Relaxed point defects in BaSrV4N8 (P-31m)

Each is one defect in a periodic cell, named by the atoms that it adds and removes. Nearby atoms may have rearranged, and its site needn't be the most stable one. Unless it was free, the lattice is the bulk crystal's, which may come from another functional.

Sr in place of one N atom (Ba4N31Sr5V16, charge +3), loosely relaxed in r2SCAN:
56
Lattice="-5.4408 0 8.0597 -5.4408 0 -8.0597 -5.4408 -9.4237 0" pbc="T T T"
N -6.441 -1.734 -5.828
N -9.139 -6.739 -5.623
Sr -9.066 -9.415 -4.119
Sr -8.127 -4.762 -4.054
Sr -6.511 -0.01 -4.083
N -9.812 -7.763 -2.365
N -12.561 -6.49 -2.4
N -7.117 -2.927 -2.404
N -4.372 -1.656 -2.37
N -7.401 -9.422 -2.319
N -10.113 -4.759 -2.3
N -4.673 -4.663 -2.299
N -9.933 -1.791 -2.303
N -7.169 -6.359 -2.22
N -13.107 -9.421 -2.118
V -13.665 -7.763 -1.809
V -10.839 -6.33 -1.835
V -5.432 -6.208 -1.765
V -10.87 -3.213 -1.768
V -5.396 -3.089 -1.836
V -8.219 -1.655 -1.806
V -2.666 -1.608 -1.752
V -8.106 -7.813 -1.749
N -5.411 -3.12 -0.05
Ba -5.397 0.001 -0.085
N -8.174 -7.877 0.004
N -13.553 -7.765 -0.036
N -10.849 -6.303 -0.049
N -5.35 -6.26 0.035
Ba -13.55 -4.695 -0.007
Ba -8.109 -4.729 -0.007
N -10.789 -3.167 0.033
N -8.109 -1.656 -0.033
N -2.735 -1.548 0.001
V -13.418 -7.851 1.677
V -7.979 -1.57 1.681
V -8.159 -7.824 1.77
V -10.821 -6.271 1.755
V -5.374 -6.32 1.803
V -5.386 -3.156 1.755
V -10.811 -3.11 1.802
V -2.722 -1.607 1.767
N -6.437 -7.701 2.236
N -11.769 -7.734 2.301
N -9.102 -6.374 2.254
N -11.526 -4.703 2.279
N -6.09 -4.725 2.277
N -3.666 -3.055 2.252
N -6.331 -1.692 2.303
N -9.139 -2.685 2.439
N -3.278 -0.003 2.431
Sr -8.128 -4.661 4.007
Sr -5.266 0 4.053
N -9.938 -7.629 5.754
N -7.167 -3.06 5.838
Ba -5.466 -0.001 8

Sr in place of one N atom (Ba4N31Sr5V16, charge +5), loosely relaxed in r2SCAN:
56
Lattice="-5.4408 0 8.0597 -5.4408 0 -8.0597 -5.4408 -9.4237 0" pbc="T T T"
N -6.478 -1.718 -5.761
N -9.328 -6.472 -5.504
V -10.954 -6.314 -4.818
Sr -8.163 -4.46 -4.029
Sr -5.391 -0.184 -3.964
N -6.991 -6.469 -2.557
N -12.481 -6.448 -2.532
N -4.771 -4.824 -2.5
N -10.16 -4.716 -2.367
N -9.78 -7.64 -2.318
N -9.85 -1.718 -2.296
N -7.439 -9.367 -2.242
N -12.89 -9.298 -2.195
N -7.125 -2.92 -2.245
N -4.45 -1.831 -2.193
V -8.045 -7.754 -1.801
V -13.621 -7.72 -1.845
V -10.839 -6.283 -1.789
V -5.442 -3.26 -1.782
V -10.855 -3.126 -1.815
V -8.141 -1.497 -1.778
V -2.726 -1.525 -1.761
Ba -10.884 -9.378 0
N -13.9 -7.525 -0.035
N -7.869 -7.53 0.035
N -10.883 -6.265 0
Sr -5.447 -6.271 -0.002
Ba -13.389 -4.533 -0.011
Ba -8.374 -4.538 0.012
N -5.442 -3.59 0
N -10.883 -3.141 0.002
N -8.187 -1.531 -0.009
N -2.695 -1.529 0.011
Ba -10.88 -0.213 0.002
V -13.71 -7.755 1.799
V -8.14 -7.721 1.846
V -10.928 -6.28 1.788
V -5.44 -3.262 1.781
V -10.912 -3.125 1.818
V -8.158 -1.525 1.762
V -2.747 -1.497 1.781
N -14.323 -9.364 2.244
N -8.877 -9.297 2.197
N -3.759 -2.923 2.246
N -6.433 -1.834 2.195
N -11.978 -7.642 2.315
N -9.201 -2.9 2.272
N -11.605 -4.715 2.372
N -6.435 -7.621 2.531
N -9.284 -6.45 2.53
N -6.107 -4.828 2.499
Sr -8.158 -4.406 4.027
Sr -5.491 -0.181 3.967
V -10.808 -6.308 4.815
N -9.883 -7.614 5.525
N -7.124 -2.9 5.787

Sr in place of one N atom (Ba4N31Sr5V16, charge +4, atomic moments summing to 0.6 μB), loosely relaxed in r2SCAN:
56
Lattice="-5.4408 0 8.0597 -5.4408 0 -8.0597 -5.4408 -9.4237 0" pbc="T T T"
N -6.41 -1.735 -5.828
N -9.111 -6.633 -5.644
Sr -9.063 -9.41 -4.102
Sr -6.527 -0.015 -4.059
Sr -8.117 -4.724 -4.045
N -9.807 -7.777 -2.376
N -12.56 -6.507 -2.387
N -7.121 -2.907 -2.389
N -4.37 -1.641 -2.382
N -7.398 -9.422 -2.329
N -10.119 -4.773 -2.305
N -4.683 -4.646 -2.303
N -9.93 -1.799 -2.307
N -7.17 -6.355 -2.229
N -13.123 -9.421 -2.08
V -13.672 -7.76 -1.791
V -8.099 -7.811 -1.754
V -10.832 -6.345 -1.838
V -5.436 -6.197 -1.781
V -10.874 -3.224 -1.782
V -5.394 -3.074 -1.837
V -8.23 -1.657 -1.782
V -2.662 -1.609 -1.758
Ba -5.387 0.001 -0.074
Ba -0.065 -0.002 -0.085
N -8.154 -7.875 0
N -13.566 -7.752 0
N -10.841 -6.322 -0.049
N -5.356 -6.247 0.021
Ba -13.557 -4.676 -0.014
Ba -8.116 -4.747 -0.013
N -10.796 -3.181 0.02
N -5.406 -3.1 -0.049
N -8.123 -1.664 0.008
N -2.72 -1.55 -0.003
V -13.446 -7.797 1.702
V -8.007 -1.624 1.712
V -8.134 -7.824 1.767
V -10.819 -6.281 1.751
V -5.381 -6.293 1.783
V -10.819 -3.137 1.783
V -5.386 -3.148 1.752
V -2.7 -1.606 1.765
N -6.403 -7.702 2.238
N -11.8 -7.733 2.309
N -9.105 -6.394 2.254
N -11.543 -4.718 2.256
N -6.107 -4.713 2.256
N -3.671 -3.036 2.252
N -6.361 -1.695 2.316
N -9.111 -2.794 2.418
N -3.257 -0.003 2.421
Sr -8.119 -4.699 4.016
Sr -5.242 0 4.054
N -9.931 -7.618 5.747
N -7.168 -3.063 5.829

V in place of one N atom (Ba4N31Sr4V17, charge +2), loosely relaxed in r2SCAN:
56
Lattice="-5.4408 0 8.0597 -5.4408 0 -8.0597 -5.4408 -9.4237 0" pbc="T T T"
N -6.422 -1.752 -5.792
N -9.181 -6.414 -5.726
Sr -8.237 -4.648 -4.022
Sr -5.567 -0.001 -4.025
N -2.066 -0.002 -2.763
N -7.6 0 -2.41
N -9.924 -7.7 -2.313
N -7.227 -6.381 -2.312
N -4.484 -1.723 -2.311
N -12.641 -6.422 -2.23
N -10.167 -4.749 -2.221
N -4.729 -4.673 -2.221
N -7.203 -2.999 -2.228
N -9.908 -1.784 -2.191
V -8.178 -7.841 -1.928
V -2.739 -1.585 -1.922
V -13.627 -7.832 -1.75
V -5.502 -6.22 -1.75
V -10.913 -6.31 -1.729
V -10.94 -3.202 -1.75
V -5.474 -3.112 -1.728
V -8.19 -1.589 -1.746
N -8.094 -7.888 -0.148
N -2.653 -1.539 -0.144
N -13.58 -7.934 0.041
N -5.497 -6.19 0.031
Ba -8.208 -4.724 0.021
Ba -2.77 -4.702 0.021
N -10.939 -3.234 0.032
N -8.138 -1.489 0.046
Ba -5.425 0.001 -0.002
Ba -0.051 -0.001 -0.038
N -10.957 -6.412 0.073
N -5.52 -3.01 0.074
V -8.105 -7.819 1.655
V -2.67 -1.606 1.659
V -13.674 -7.834 1.788
V -5.456 -6.213 1.823
V -10.893 -3.209 1.823
V -8.235 -1.591 1.792
V -10.959 -6.406 1.862
V -5.521 -3.015 1.862
N -3.321 0.001 2.07
N -6.419 -7.674 2.266
N -9.203 -6.532 2.277
N -11.613 -4.804 2.345
N -6.174 -4.618 2.346
N -9.179 -3.013 2.338
N -3.765 -2.895 2.28
N -11.895 -7.935 2.549
N -6.456 -1.489 2.552
V -7.286 0.001 3.35
Sr -8.238 -4.777 4.039
Sr -4.586 0 4.128
N -7.226 -3.042 5.75
N -9.907 -7.637 5.867

V in place of one N atom (Ba4N31Sr4V17, charge +4, atomic moments summing to 1.8 μB), loosely relaxed in r2SCAN:
56
Lattice="-5.4408 0 8.0597 -5.4408 0 -8.0597 -5.4408 -9.4237 0" pbc="T T T"
N -9.167 -6.399 -5.751
N -6.403 -1.764 -5.81
Sr -8.229 -4.628 -4.015
Sr -5.624 -0.001 -4.001
N -2.04 -0.003 -2.755
N -13.086 -9.422 -2.407
N -9.92 -7.702 -2.306
N -7.228 -6.373 -2.316
N -4.48 -1.72 -2.304
N -12.643 -6.435 -2.215
N -10.181 -4.772 -2.23
N -4.744 -4.651 -2.228
N -7.204 -2.985 -2.216
N -9.895 -1.806 -2.203
V -8.176 -7.824 -1.929
V -2.737 -1.602 -1.925
V -5.504 -6.204 -1.763
V -10.942 -3.218 -1.766
V -13.636 -7.827 -1.736
V -10.915 -6.32 -1.722
V -5.477 -3.101 -1.721
V -8.196 -1.592 -1.735
N -8.087 -7.884 -0.156
N -2.645 -1.545 -0.153
Ba -0.071 0 -0.077
N -5.509 -6.181 0.016
Ba -8.208 -4.727 0.014
Ba -2.769 -4.699 0.015
N -10.948 -3.243 0.014
Ba -5.403 0.001 -0.005
N -13.613 -7.925 0.08
N -10.954 -6.415 0.098
N -5.517 -3.008 0.099
N -8.17 -1.497 0.08
V -8.094 -7.815 1.643
V -2.654 -1.615 1.646
V -13.708 -7.815 1.798
V -5.465 -6.199 1.796
V -10.899 -3.223 1.793
V -8.264 -1.608 1.797
V -10.939 -6.401 1.867
V -5.498 -3.021 1.867
N -3.289 -0.002 2.046
N -6.404 -7.664 2.249
N -9.204 -6.543 2.291
N -11.608 -4.805 2.331
N -6.17 -4.616 2.332
N -9.162 -3.025 2.309
N -3.764 -2.886 2.292
N -11.947 -7.936 2.558
N -6.504 -1.487 2.561
V -7.231 0.001 3.435
Sr -8.231 -4.798 4.047
Sr -9.939 -9.423 4.131
N -7.227 -3.051 5.744
N -9.895 -7.614 5.857

V in place of one N atom (Ba4N31Sr4V17, charge +6), loosely relaxed in r2SCAN:
56
Lattice="-5.4408 0 8.0597 -5.4408 0 -8.0597 -5.4408 -9.4237 0" pbc="T T T"
N -9.141 -6.4 -5.798
N -6.383 -1.762 -5.828
Sr -8.245 -4.618 -4.01
Sr -5.626 -0.002 -4.001
N -2.047 -0.004 -2.779
N -13.109 -9.422 -2.431
N -9.93 -7.701 -2.286
N -7.235 -6.365 -2.318
N -4.493 -1.723 -2.28
N -12.645 -6.445 -2.245
N -10.2 -4.797 -2.207
N -4.764 -4.625 -2.202
N -7.208 -2.972 -2.242
N -9.891 -1.823 -2.214
V -8.182 -7.808 -1.935
V -2.745 -1.621 -1.932
V -13.641 -7.825 -1.761
V -5.514 -6.193 -1.767
V -10.952 -3.23 -1.773
V -8.204 -1.591 -1.755
V -10.939 -6.333 -1.706
V -5.504 -3.09 -1.701
N -8.08 -7.879 -0.169
N -2.636 -1.55 -0.168
Ba -0.09 0 -0.115
Ba -10.8 -9.422 0.005
N -5.527 -6.175 0.011
Ba -8.217 -4.762 -0.003
Ba -2.776 -4.668 -0.004
N -10.966 -3.248 0.005
N -13.636 -7.963 0.074
N -8.198 -1.449 0.079
N -11.027 -6.437 0.15
N -5.598 -2.981 0.159
V -8.08 -7.815 1.624
V -2.638 -1.616 1.624
V -13.645 -7.748 1.761
V -5.47 -6.196 1.781
V -10.907 -3.225 1.775
V -8.195 -1.684 1.764
V -10.926 -6.388 1.902
V -5.482 -3.034 1.91
N -3.264 -0.004 2.019
N -6.385 -7.664 2.232
N -9.196 -6.546 2.287
N -11.598 -4.795 2.348
N -9.14 -3.026 2.264
N -3.751 -2.886 2.287
N -6.158 -4.626 2.356
N -11.968 -7.945 2.659
N -6.52 -1.477 2.671
V -12.579 -9.421 3.491
Sr -9.866 -9.42 4.12
Sr -8.252 -4.809 4.052
N -7.234 -3.061 5.74
N -9.889 -7.593 5.844

V in place of one N atom (Ba4N31Sr4V17, charge +3, atomic moments summing to 0.8 μB), loosely relaxed in r2SCAN:
56
Lattice="-5.4408 0 8.0597 -5.4408 0 -8.0597 -5.4408 -9.4237 0" pbc="T T T"
N -6.415 -1.761 -5.801
N -9.181 -6.381 -5.726
Sr -8.228 -4.626 -4.015
Sr -5.603 -0.002 -4.008
N -2.065 -0.002 -2.784
N -13.056 -9.422 -2.387
N -9.922 -7.697 -2.311
N -7.231 -6.376 -2.316
N -4.48 -1.725 -2.31
N -12.642 -6.428 -2.213
N -10.177 -4.754 -2.231
N -4.739 -4.669 -2.23
N -7.203 -2.993 -2.216
N -9.907 -1.789 -2.189
V -8.179 -7.83 -1.934
V -2.737 -1.596 -1.931
V -5.506 -6.216 -1.755
V -10.944 -3.206 -1.757
V -13.633 -7.829 -1.727
V -10.914 -6.31 -1.728
V -5.474 -3.112 -1.729
V -8.193 -1.591 -1.729
N -8.085 -7.894 -0.158
N -2.643 -1.534 -0.155
N -5.508 -6.183 0.025
Ba -8.209 -4.727 0.013
Ba -2.77 -4.699 0.014
N -10.948 -3.241 0.024
Ba -5.421 0 -0.012
Ba -0.042 0 -0.032
N -13.598 -7.919 0.07
N -10.95 -6.413 0.082
N -5.513 -3.01 0.081
N -8.156 -1.503 0.068
V -8.097 -7.821 1.643
V -2.661 -1.607 1.646
V -13.692 -7.794 1.81
V -5.465 -6.2 1.81
V -10.901 -3.223 1.809
V -8.251 -1.627 1.808
V -10.941 -6.406 1.86
V -5.501 -3.016 1.858
N -3.31 -0.001 2.058
N -6.412 -7.667 2.259
N -9.196 -6.534 2.276
N -11.616 -4.811 2.332
N -6.177 -4.611 2.332
N -9.178 -3.042 2.333
N -3.757 -2.894 2.277
N -11.915 -7.927 2.54
N -6.475 -1.496 2.541
V -7.246 0 3.386
Sr -8.229 -4.8 4.046
Sr -4.548 0 4.132
N -7.229 -3.049 5.744
N -9.906 -7.631 5.871

V in place of one N atom (Ba4N31Sr4V17, charge +1, atomic moments summing to 0.8 μB), loosely relaxed in r2SCAN:
56
Lattice="-5.4408 0 8.0597 -5.4408 0 -8.0597 -5.4408 -9.4237 0" pbc="T T T"
N -6.424 -1.739 -5.794
N -9.206 -6.43 -5.712
Sr -8.24 -4.66 -4.019
Sr -5.558 -0.001 -4.019
N -2.036 -0.003 -2.747
N -7.61 0 -2.445
N -9.928 -7.709 -2.306
N -7.226 -6.392 -2.321
N -4.489 -1.714 -2.304
N -12.632 -6.411 -2.229
N -10.162 -4.745 -2.221
N -4.723 -4.677 -2.221
N -7.194 -3.011 -2.228
N -9.912 -1.782 -2.2
V -8.182 -7.846 -1.927
V -2.744 -1.58 -1.921
V -5.5 -6.225 -1.75
V -10.939 -3.197 -1.75
V -13.627 -7.838 -1.748
V -10.914 -6.306 -1.728
V -5.477 -3.116 -1.727
V -8.189 -1.584 -1.744
N -8.093 -7.889 -0.144
N -2.653 -1.537 -0.14
Ba -10.888 -9.423 -0.001
N -13.592 -7.949 0.028
N -5.501 -6.19 0.03
Ba -8.208 -4.706 0.016
Ba -2.769 -4.721 0.017
N -10.943 -3.234 0.03
N -8.151 -1.475 0.031
N -10.956 -6.409 0.076
N -5.519 -3.014 0.076
V -8.105 -7.822 1.653
V -2.67 -1.602 1.658
V -13.667 -7.85 1.8
V -5.466 -6.213 1.827
V -10.904 -3.209 1.827
V -8.23 -1.574 1.804
V -10.951 -6.407 1.865
V -5.513 -3.015 1.866
N -8.778 -9.422 2.065
N -6.421 -7.687 2.264
N -9.191 -6.522 2.276
N -9.204 -2.997 2.35
N -3.753 -2.904 2.278
N -11.621 -4.808 2.352
N -6.182 -4.613 2.352
N -11.879 -7.927 2.54
N -6.441 -1.495 2.541
V -7.267 0.001 3.375
Sr -8.241 -4.766 4.042
Sr -4.586 0 4.127
N -7.226 -3.032 5.742
N -9.911 -7.639 5.858
Ba -5.466 0 8.005

V in place of one N atom (Ba4N31Sr4V17, charge +5, atomic moments summing to 0.9 μB), loosely relaxed in r2SCAN:
56
Lattice="-5.4408 0 8.0597 -5.4408 0 -8.0597 -5.4408 -9.4237 0" pbc="T T T"
N -9.152 -6.369 -5.763
N -6.385 -1.766 -5.818
Sr -8.226 -4.605 -4.008
Sr -5.645 0 -3.987
N -2.051 -0.002 -2.788
N -13.101 -9.42 -2.39
N -9.925 -7.698 -2.3
N -7.235 -6.366 -2.32
N -4.484 -1.724 -2.298
N -12.649 -6.444 -2.208
N -10.193 -4.777 -2.231
N -4.755 -4.646 -2.229
N -7.209 -2.976 -2.211
N -9.898 -1.806 -2.205
V -8.183 -7.809 -1.936
V -2.742 -1.616 -1.933
V -5.51 -6.201 -1.767
V -10.947 -3.22 -1.772
V -13.649 -7.826 -1.72
V -10.925 -6.32 -1.717
V -5.485 -3.101 -1.717
V -8.205 -1.593 -1.723
N -8.08 -7.884 -0.168
N -2.637 -1.543 -0.166
Ba -5.518 -9.422 -0.072
N -5.515 -6.174 0.012
Ba -8.215 -4.744 0.001
Ba -2.775 -4.681 0.001
N -10.955 -3.249 0.007
Ba -5.395 0.001 0.003
N -13.64 -7.924 0.104
N -10.965 -6.417 0.112
N -5.526 -3.006 0.112
N -8.196 -1.497 0.101
V -8.08 -7.815 1.63
V -2.638 -1.615 1.632
V -13.682 -7.759 1.809
V -5.466 -6.192 1.785
V -10.902 -3.232 1.781
V -8.239 -1.665 1.806
V -10.924 -6.397 1.872
V -5.48 -3.027 1.872
N -3.268 -0.003 2.033
N -6.388 -7.661 2.241
N -9.192 -6.547 2.287
N -11.607 -4.805 2.328
N -6.168 -4.617 2.33
N -9.149 -3.055 2.295
N -3.749 -2.882 2.289
N -11.961 -7.928 2.569
N -6.519 -1.498 2.57
V -7.203 -0.001 3.463
Sr -8.228 -4.821 4.052
Sr -4.469 0.001 4.12
N -7.233 -3.058 5.738
N -9.9 -7.613 5.856

V in place of one Ba atom (Ba3N32Sr4V17, charge +3), loosely relaxed in r2SCAN:
56
Lattice="-5.4408 0 8.0597 -5.4408 0 -8.0597 -5.4408 -9.4237 0" pbc="T T T"
V -10.92 -9.386 -6.739
N -6.254 -1.389 -6.003
N -9.108 -6.355 -5.841
Sr -8.167 -4.712 -4.027
Sr -5.361 -0.002 -3.717
N -2.124 -0.01 -2.48
N -9.846 -1.788 -2.411
N -12.585 -6.467 -2.345
N -7.148 -6.454 -2.306
N -10.148 -4.709 -2.296
N -4.715 -4.741 -2.27
N -7.146 -2.973 -2.335
N -4.411 -1.798 -2.28
N -7.441 -0.005 -2.29
N -9.845 -7.658 -2.238
V -8.124 -7.876 -1.814
V -13.612 -7.847 -1.844
V -10.884 -6.266 -1.771
V -5.427 -6.315 -1.818
V -5.446 -3.174 -1.767
V -10.863 -3.135 -1.843
V -8.172 -1.587 -1.845
V -2.698 -1.575 -1.835
N -8.14 -7.893 0.014
N -13.56 -7.773 -0.023
N -10.902 -6.264 0.018
N -5.418 -6.292 0.018
Ba -8.148 -4.756 -0.028
N -10.854 -3.183 -0.014
N -5.462 -3.157 0.022
N -8.126 -1.641 -0.023
N -2.762 -1.564 -0.013
Ba -5.47 -0.004 0.023
V -8.173 -7.901 1.743
V -13.63 -7.796 1.701
V -5.389 -6.287 1.742
V -10.83 -3.128 1.708
V -8.2 -1.606 1.698
V -2.744 -1.522 1.715
V -10.887 -6.276 1.799
V -5.452 -3.139 1.803
N -14.721 -9.406 2.009
N -6.255 -8.006 2.149
N -9.114 -3.055 2.204
N -3.543 -0.002 2.21
N -11.939 -7.689 2.28
N -9.139 -6.492 2.271
N -6.142 -4.755 2.288
N -11.572 -4.656 2.285
N -3.701 -2.928 2.275
N -6.508 -1.725 2.276
Sr -8.19 -4.71 4.033
Sr -5.438 -0.004 4.076
N -9.848 -7.651 5.656
N -7.15 -2.994 5.749
Ba -8.149 -4.681 8.037

V in place of one Ba atom (Ba3N32Sr4V17, charge +2, atomic moments summing to 0.9 μB), loosely relaxed in r2SCAN:
56
Lattice="-5.4408 0 8.0597 -5.4408 0 -8.0597 -5.4408 -9.4237 0" pbc="T T T"
V -10.906 -9.419 -6.694
N -9.111 -6.367 -5.855
N -6.283 -1.455 -5.938
Sr -8.171 -4.717 -4.034
Sr -5.375 0 -3.743
N -2.116 -0.005 -2.459
N -9.847 -1.784 -2.403
N -9.854 -7.653 -2.266
N -12.587 -6.457 -2.343
N -7.151 -6.444 -2.308
N -10.148 -4.706 -2.303
N -4.709 -4.729 -2.291
N -7.146 -2.976 -2.343
N -4.417 -1.785 -2.285
N -7.442 -0.002 -2.294
V -8.132 -7.865 -1.813
V -13.613 -7.845 -1.837
V -10.884 -6.265 -1.779
V -5.426 -6.303 -1.822
V -5.444 -3.167 -1.778
V -10.867 -3.132 -1.835
V -8.169 -1.585 -1.842
V -2.698 -1.57 -1.821
N -8.183 -7.872 -0.001
N -13.552 -7.77 -0.028
N -10.895 -6.268 0.014
N -5.413 -6.254 0
Ba -8.151 -4.741 -0.03
N -10.854 -3.193 -0.015
N -5.457 -3.157 0.016
N -8.112 -1.653 -0.031
N -2.769 -1.564 -0.012
Ba -5.46 -0.001 0.021
V -8.166 -7.894 1.737
V -13.63 -7.814 1.702
V -5.398 -6.295 1.731
V -10.837 -3.134 1.714
V -8.194 -1.606 1.697
V -2.734 -1.53 1.726
V -10.885 -6.282 1.794
V -5.451 -3.144 1.796
N -14.66 -9.42 2.062
N -6.284 -7.963 2.155
N -9.113 -3.057 2.197
N -3.536 -0.002 2.203
N -11.932 -7.697 2.278
N -9.139 -6.487 2.276
N -6.146 -4.757 2.284
N -11.581 -4.668 2.282
N -3.703 -2.937 2.276
N -6.497 -1.725 2.275
Sr -8.179 -4.709 4.027
Sr -5.438 -0.004 4.082
N -9.85 -7.648 5.66
N -7.153 -2.991 5.748
Ba -8.154 -4.691 8.032

V in place of one Sr atom (Ba4N32Sr3V17, charge +3), loosely relaxed in r2SCAN:
56
Lattice="-5.4408 0 8.0597 -5.4408 0 -8.0597 -5.4408 -9.4237 0" pbc="T T T"
N -9.144 -6.402 -5.774
N -6.439 -1.767 -5.82
Sr -8.085 -4.705 -4.043
V -11.625 -8.152 -3.526
N -12.446 -6.726 -2.652
N -12.709 -9.313 -2.614
N -10.065 -7.789 -2.576
N -10.079 -4.745 -2.292
N -7.152 -3.005 -2.293
N -9.809 -1.733 -2.339
N -1.998 -0.005 -2.267
N -7.205 -6.515 -2.247
N -4.711 -4.844 -2.205
N -4.4 -1.844 -2.242
V -8.089 -1.561 -1.9
V -13.674 -7.909 -1.778
V -8.214 -7.924 -1.814
V -10.81 -6.25 -1.784
V -5.421 -3.211 -1.761
V -10.827 -3.143 -1.804
V -2.701 -1.629 -1.779
V -5.488 -6.363 -1.688
N -13.543 -7.816 -0.06
N -10.863 -6.313 -0.052
N -8.093 -1.459 -0.137
N -8.2 -7.895 -0.024
Ba -8.122 -4.706 0.01
Ba -2.736 -4.654 0.04
N -5.446 -3.206 0.021
N -10.851 -3.141 -0.033
N -2.706 -1.61 0.008
Ba -5.394 -0.071 -0.027
N -5.554 -6.414 0.12
Ba -10.885 -0.082 0.062
V -8.123 -1.54 1.704
V -8.148 -7.904 1.812
V -13.586 -7.835 1.781
V -10.851 -6.299 1.786
V -5.427 -3.168 1.811
V -10.847 -3.137 1.767
V -2.709 -1.591 1.795
V -5.435 -6.32 1.903
N -14.28 -9.396 2.193
N -9.101 -2.96 2.19
N -6.418 -1.727 2.244
N -8.92 -9.401 2.271
N -11.864 -7.694 2.27
N -9.125 -6.487 2.278
N -6.15 -4.756 2.345
N -11.541 -4.741 2.286
N -3.699 -3.017 2.286
N -6.427 -7.776 2.716
Sr -8.247 -4.62 4.003
Sr -5.505 -0.014 4.009
N -9.921 -7.788 5.825
N -7.108 -3.033 5.764

V in place of one Sr atom (Ba4N32Sr3V17, charge +2, atomic moments summing to 0.9 μB), loosely relaxed in r2SCAN:
56
Lattice="-5.4408 0 8.0597 -5.4408 0 -8.0597 -5.4408 -9.4237 0" pbc="T T T"
N -9.148 -6.407 -5.78
N -6.44 -1.767 -5.825
Sr -8.086 -4.714 -4.048
V -11.622 -8.144 -3.518
N -12.712 -9.33 -2.553
N -12.466 -6.683 -2.591
N -10.032 -7.792 -2.521
N -7.439 -9.421 -2.26
N -10.071 -4.727 -2.31
N -7.155 -3.009 -2.294
N -9.81 -1.717 -2.337
N -7.214 -6.501 -2.242
N -4.715 -4.836 -2.221
N -4.4 -1.843 -2.249
V -8.084 -1.554 -1.89
V -13.67 -7.892 -1.795
V -8.219 -7.915 -1.792
V -10.816 -6.246 -1.801
V -5.424 -3.212 -1.772
V -10.819 -3.138 -1.82
V -2.702 -1.621 -1.786
V -5.49 -6.365 -1.702
N -13.563 -7.825 -0.058
N -10.851 -6.303 -0.052
N -8.083 -1.489 -0.117
N -8.186 -7.902 0.01
Ba -8.13 -4.714 0.005
Ba -2.724 -4.68 0.02
N -5.443 -3.211 0.013
N -10.844 -3.138 -0.041
N -2.707 -1.611 0.002
Ba -5.404 -0.063 -0.024
N -5.546 -6.415 0.11
Ba -10.871 -0.077 0.056
V -8.119 -1.556 1.709
V -8.156 -7.902 1.831
V -13.588 -7.845 1.77
V -10.856 -6.3 1.773
V -5.422 -3.171 1.799
V -10.848 -3.139 1.757
V -2.709 -1.593 1.789
V -5.438 -6.321 1.894
N -14.279 -9.408 2.187
N -9.104 -2.977 2.199
N -8.923 -9.412 2.283
N -11.865 -7.702 2.258
N -9.137 -6.481 2.288
N -6.152 -4.753 2.336
N -11.558 -4.737 2.267
N -3.692 -3.028 2.276
N -6.411 -1.735 2.251
N -6.432 -7.757 2.714
Sr -8.231 -4.638 4.007
Sr -5.512 -0.013 4.008
N -7.105 -3.015 5.748
N -9.938 -7.784 5.808
